Relaxed structures: Fm-3m SrCl2(111) on R-3m Bi2Te3(0001)

3 cells of SrCl2(111) on 4 of Bi2Te3(0001), with [11-2] along [1-210]; the film is strained by +3.0% and +3.0% in the plane and −3.3% along its normal. The learned potential PET-MAD placed the film on the substrate, for up to three pairs of terminations. DFT then relaxed up to 6 Å on each side of the interface, with the rest of the substrate held and the rest of the film rigid, and the same atoms of each slab alone.

The interface (24 Bi, 30 Cl, 15 Sr and 36 Te atoms), relaxed in r2SCAN+rVV10:
105
Lattice="8.7864 0 0 -4.3932 7.6092 0 0 0 64" pbc="T T F"
Te 0.007 0.005 7.444
Te 4.4 0.005 7.444
Te -2.189 3.81 7.444
Te 2.204 3.81 7.444
Bi 2.203 1.273 9.151
Bi 6.597 1.273 9.151
Bi 0.007 5.078 9.151
Bi 4.4 5.078 9.151
Te 0.003 2.54 11.215
Te 4.397 2.54 11.215
Te -2.193 6.345 11.215
Te 2.2 6.345 11.215
Bi 0 0 13.251
Bi 4.393 0 13.251
Bi -2.197 3.805 13.251
Bi 2.197 3.805 13.251
Te 2.197 1.268 14.97
Te 6.59 1.268 14.97
Te 0 5.073 14.97
Te 4.393 5.073 14.97
Te 0 2.536 17.983
Te 4.393 2.536 17.983
Te -2.197 6.341 17.983
Te 2.197 6.341 17.983
Bi 0 0 19.702
Bi 4.393 0 19.702
Bi -2.197 3.805 19.702
Bi 2.197 3.805 19.702
Te 2.197 1.268 21.74
Te 6.59 1.268 21.74
Te 0 5.073 21.74
Te 4.393 5.073 21.74
Bi 0 2.536 23.779
Bi 4.393 2.536 23.779
Bi -2.197 6.341 23.779
Bi 2.197 6.341 23.779
Te 0 0 25.498
Te 4.393 0 25.498
Te -2.197 3.805 25.498
Te 2.197 3.805 25.498
Te 2.197 1.268 28.51
Te 6.59 1.268 28.51
Te 0 5.073 28.51
Te 4.393 5.073 28.51
Bi 0 2.536 30.229
Bi 4.393 2.536 30.229
Bi -2.197 6.341 30.229
Bi 2.197 6.341 30.229
Te 4.394 0.023 32.266
Te 2.166 3.813 32.265
Te 6.582 3.803 32.284
Te 4.398 7.592 32.259
Bi 2.188 1.267 34.272
Bi 6.594 1.268 34.324
Bi -0.008 5.078 34.332
Bi 4.385 5.071 34.321
Te 4.412 2.496 35.997
Te 0.012 2.583 36.017
Te -2.256 6.355 36.011
Te 2.188 6.335 36.057
Cl 8.053 1.054 39.154
Cl 3.642 3.686 39.205
Cl -0.663 6.164 39.174
Sr 2.209 1.097 40.125
Sr 6.609 3.635 40.124
Sr 2.211 6.179 40.082
Cl 5.13 1.125 41.002
Cl 0.723 3.602 41.011
Cl 5.178 6.178 41.008
Cl 2.216 1.101 43.04
Cl 6.603 3.637 43.04
Cl 2.213 6.173 43.011
Sr 5.142 1.101 43.947
Sr 0.749 3.637 43.947
Sr 5.142 6.173 43.947
Cl 8.07 1.1 44.876
Cl 3.677 3.637 44.876
Cl -0.716 6.173 44.876
Cl 5.142 1.1 46.904
Cl 0.749 3.637 46.904
Cl 5.142 6.173 46.904
Sr 8.071 1.101 47.834
Sr 3.678 3.637 47.834
Sr -0.715 6.173 47.834
Cl 2.213 1.1 48.763
Cl 6.606 3.637 48.763
Cl 2.212 6.173 48.763
Cl 8.071 1.1 50.791
Cl 3.678 3.637 50.791
Cl -0.716 6.173 50.791
Sr 2.214 1.101 51.72
Sr 6.607 3.637 51.72
Sr 2.214 6.173 51.72
Cl 5.141 1.1 52.639
Cl 0.747 3.636 52.639
Cl 5.141 6.173 52.639
Cl 2.208 1.098 54.661
Cl 6.601 3.634 54.661
Cl 2.208 6.17 54.661
Sr 5.135 1.094 55.574
Sr 0.742 3.63 55.574
Sr 5.135 6.167 55.574
Cl 8.069 1.099 56.585
Cl 3.676 3.635 56.585
Cl -0.718 6.172 56.585

The strained slab of Fm-3m SrCl2(111) alone (30 Cl and 15 Sr atoms), relaxed in r2SCAN+rVV10:
45
Lattice="8.7864 0 0 -4.3932 7.6092 0 0 0 30.72" pbc="T T F"
Cl 8.071 1.105 6.61
Cl 3.677 3.641 6.61
Cl -0.716 6.178 6.61
Sr 2.212 1.104 7.62
Sr 6.605 3.641 7.62
Sr 2.212 6.177 7.62
Cl 5.139 1.103 8.532
Cl 0.746 3.639 8.532
Cl 5.139 6.176 8.532
Cl 2.214 1.103 10.553
Cl 6.607 3.639 10.553
Cl 2.214 6.176 10.553
Sr 5.143 1.103 11.472
Sr 0.75 3.64 11.472
Sr 5.143 6.176 11.472
Cl 8.071 1.103 12.401
Cl 3.677 3.639 12.401
Cl -0.716 6.176 12.401
Cl 5.143 1.103 14.429
Cl 0.749 3.639 14.429
Cl 5.143 6.176 14.429
Sr 8.072 1.103 15.358
Sr 3.679 3.64 15.358
Sr -0.715 6.176 15.358
Cl 2.213 1.103 16.287
Cl 6.606 3.639 16.287
Cl 2.213 6.176 16.287
Cl 8.072 1.103 18.316
Cl 3.678 3.639 18.316
Cl -0.715 6.176 18.316
Sr 2.214 1.103 19.245
Sr 6.607 3.64 19.245
Sr 2.214 6.176 19.245
Cl 5.141 1.103 20.165
Cl 0.748 3.639 20.165
Cl 5.141 6.175 20.165
Cl 2.208 1.1 22.186
Cl 6.601 3.637 22.186
Cl 2.208 6.173 22.186
Sr 5.136 1.096 23.099
Sr 0.743 3.633 23.099
Sr 5.136 6.169 23.099
Cl 8.069 1.102 24.11
Cl 3.676 3.638 24.11
Cl -0.717 6.174 24.11
